Relaxed structures from a DFT study of a free-standing 2.34 nm thick (010) film of NiSi (Pnma); 14 atomic layers

They can include metastable forms, forms that only their symmetry keeps from distorting, and reference structures, such as a clean host or a free molecule. Many lattices were held, and may come from another functional.

A film (28 Ni and 28 Si atoms), relaxed in PBEsol:
56
Lattice="5.1166 0 0 0 5.5713 0 0 0 36.7" pbc="T T F"
Si 4.223 0.394 7.584
Si 1.665 2.392 7.584
Ni 5.05 3.839 7.65
Ni 2.492 4.518 7.65
Ni 2.603 1.057 9.196
Ni 0.045 1.729 9.196
Si 3.497 3.257 9.189
Si 0.938 5.1 9.189
Si 4.198 0.467 10.844
Si 1.64 2.319 10.844
Ni 5.072 3.829 10.874
Ni 2.514 4.528 10.874
Ni 2.61 1.048 12.52
Ni 0.051 1.738 12.52
Si 3.477 3.249 12.518
Si 0.918 5.108 12.518
Si 4.199 0.47 14.182
Si 1.641 2.316 14.182
Ni 5.071 3.832 14.179
Ni 2.512 4.525 14.179
Ni 2.603 1.047 15.848
Ni 0.044 1.738 15.848
Si 3.478 3.257 15.845
Si 0.92 5.1 15.845
Si 4.196 0.474 17.517
Si 1.638 2.312 17.517
Ni 5.071 3.833 17.513
Ni 2.512 4.524 17.513
Ni 2.604 1.047 19.187
Ni 0.046 1.738 19.187
Si 3.479 3.259 19.183
Si 0.921 5.098 19.183
Si 4.197 0.472 20.855
Si 1.638 2.314 20.855
Ni 5.072 3.833 20.852
Ni 2.514 4.524 20.852
Ni 2.604 1.047 22.521
Ni 0.046 1.739 22.521
Si 3.476 3.256 22.518
Si 0.918 5.101 22.518
Si 4.198 0.463 24.182
Si 1.64 2.323 24.182
Ni 5.065 3.834 24.18
Ni 2.507 4.523 24.18
Ni 2.603 1.044 25.826
Ni 0.044 1.742 25.826
Si 3.477 3.252 25.856
Si 0.919 5.105 25.856
Si 4.178 0.471 27.511
Si 1.62 2.314 27.511
Ni 5.072 3.843 27.504
Ni 2.513 4.514 27.504
Ni 2.624 1.053 29.05
Ni 0.066 1.732 29.05
Si 3.452 3.18 29.116
Si 0.893 5.177 29.116

A film (28 Ni and 28 Si atoms), relaxed in r2SCAN:
56
Lattice="5.1166 0 0 0 5.5713 0 0 0 36.7" pbc="T T F"
Si 4.224 0.382 7.577
Si 1.666 2.404 7.577
Ni 5.054 3.84 7.655
Ni 2.495 4.517 7.655
Ni 2.598 1.066 9.191
Ni 0.04 1.719 9.191
Si 3.492 3.246 9.182
Si 0.933 5.111 9.182
Si 4.202 0.457 10.843
Si 1.644 2.329 10.843
Ni 5.077 3.837 10.873
Ni 2.519 4.52 10.873
Ni 2.604 1.053 12.519
Ni 0.046 1.733 12.519
Si 3.474 3.24 12.52
Si 0.916 5.117 12.52
Si 4.202 0.461 14.182
Si 1.643 2.324 14.182
Ni 5.077 3.837 14.18
Ni 2.519 4.52 14.18
Ni 2.597 1.052 15.85
Ni 0.039 1.734 15.85
Si 3.475 3.248 15.846
Si 0.916 5.109 15.846
Si 4.2 0.463 17.517
Si 1.642 2.322 17.517
Ni 5.077 3.837 17.515
Ni 2.518 4.52 17.515
Ni 2.598 1.051 19.185
Ni 0.04 1.735 19.185
Si 3.475 3.249 19.183
Si 0.916 5.108 19.183
Si 4.2 0.462 20.854
Si 1.642 2.323 20.854
Ni 5.077 3.837 20.85
Ni 2.519 4.52 20.85
Ni 2.598 1.051 22.52
Ni 0.039 1.734 22.52
Si 3.473 3.247 22.518
Si 0.915 5.11 22.518
Si 4.2 0.454 24.18
Si 1.642 2.331 24.18
Ni 5.071 3.839 24.181
Ni 2.513 4.518 24.181
Ni 2.597 1.051 25.827
Ni 0.039 1.735 25.827
Si 3.473 3.243 25.857
Si 0.914 5.114 25.857
Si 4.183 0.461 27.518
Si 1.625 2.325 27.518
Ni 5.077 3.852 27.509
Ni 2.519 4.505 27.509
Ni 2.621 1.054 29.045
Ni 0.063 1.732 29.045
Si 3.45 3.167 29.123
Si 0.892 5.19 29.123
